Relaxed structures: P63/mmc Mg(10-10) on I41/amd YVO4(110)

2 cells of Mg(10-10) on 1 of YVO4(110), with [1-213] along [1-1-1]; the film is strained by +0.0% and −4.1% in the plane and +1.2% along its normal. The learned potential PET-MAD placed the film on the substrate, for up to three pairs of terminations. DFT then relaxed up to 6 Å on each side of the interface, with the rest of the substrate held and the rest of the film rigid, and the same atoms of each slab alone.

The interface (Mg20O32V8Y8), relaxed in r2SCAN+rVV10:
68
Lattice="5.9249 0 0 -2.5927 5.3275 0 0 0 46.08" pbc="T T F"
O 4.615 1.211 6.815
O -1.274 4.115 6.806
V -1.297 2.665 7.678
Y 2.96 0.001 7.907
O 3.195 2.297 8.628
O 0.129 3.033 8.638
O 1.379 0.421 9.399
O 1.947 4.912 9.405
V 0 0.001 10.316
Y 1.666 2.664 10.263
O -0.196 1.411 11.237
O 3.533 3.914 11.23
O 2.764 1.415 11.884
O 0.569 3.912 11.886
V 2.962 0 12.816
Y -1.296 2.664 12.816
O 4.33 0.435 13.745
O -0.998 4.892 13.745
O 0.298 2.228 14.399
O 3.034 3.099 14.399
Y 0 0 15.327
V 1.666 2.664 15.327
O 1.873 1.244 16.256
O 1.459 4.084 16.256
O 4.836 1.244 16.91
O -1.504 4.084 16.91
Y 2.962 0 17.839
V -1.296 2.664 17.839
O 3.261 2.228 18.768
O 0.071 3.099 18.768
O 1.368 0.435 19.422
O 1.964 4.892 19.422
V 0 0 20.351
Y 1.666 2.664 20.351
O -0.208 1.416 21.287
O 3.54 3.922 21.305
O 0.565 3.899 21.944
O 2.732 1.44 21.952
V 2.952 0.007 22.842
Y -1.278 2.662 22.848
O 4.319 0.472 23.779
O -0.939 4.866 23.876
O 0.31 2.152 24.512
O 3.068 3.14 24.459
Y 3.287 5.319 25.189
V 1.697 2.678 25.395
O 1.529 4.145 26.423
O 2.151 1.372 26.574
Mg -0.176 4.7 27.356
Mg 3.994 2.024 27.507
Mg 2.64 4.621 28.35
Mg 0.986 1.79 28.359
Mg 3.21 0.663 30.206
Mg -1.043 3.372 30.162
Mg 0.229 0.649 31.143
Mg 1.904 3.304 31.074
Mg 4.043 1.987 32.971
Mg -0.216 4.651 32.971
Mg 1.08 1.987 33.889
Mg 2.746 4.651 33.889
Mg 3.212 0.654 35.74
Mg -1.047 3.318 35.74
Mg 0.248 0.653 36.635
Mg 1.914 3.317 36.635
Mg 4.043 1.98 38.528
Mg -0.215 4.644 38.528
Mg 1.081 1.98 39.371
Mg 2.747 4.644 39.371

The strained slab of P63/mmc Mg(10-10) alone (Mg20), relaxed in r2SCAN+rVV10:
20
Lattice="5.9249 0 0 -2.5927 5.3275 0 0 0 25.6" pbc="T T F"
Mg 4.057 2.033 6.86
Mg -0.201 4.697 6.86
Mg 1.095 2.034 7.701
Mg 2.761 4.697 7.701
Mg 3.224 0.704 9.594
Mg -1.035 3.368 9.594
Mg 0.261 0.706 10.49
Mg 1.927 3.369 10.49
Mg 4.053 2.035 12.34
Mg -0.206 4.699 12.34
Mg 1.091 2.035 13.258
Mg 2.757 4.699 13.258
Mg 3.222 0.703 15.109
Mg -1.037 3.366 15.109
Mg 0.259 0.702 16.004
Mg 1.925 3.365 16.004
Mg 4.054 2.028 17.897
Mg -0.205 4.692 17.897
Mg 1.092 2.029 18.74
Mg 2.758 4.692 18.74
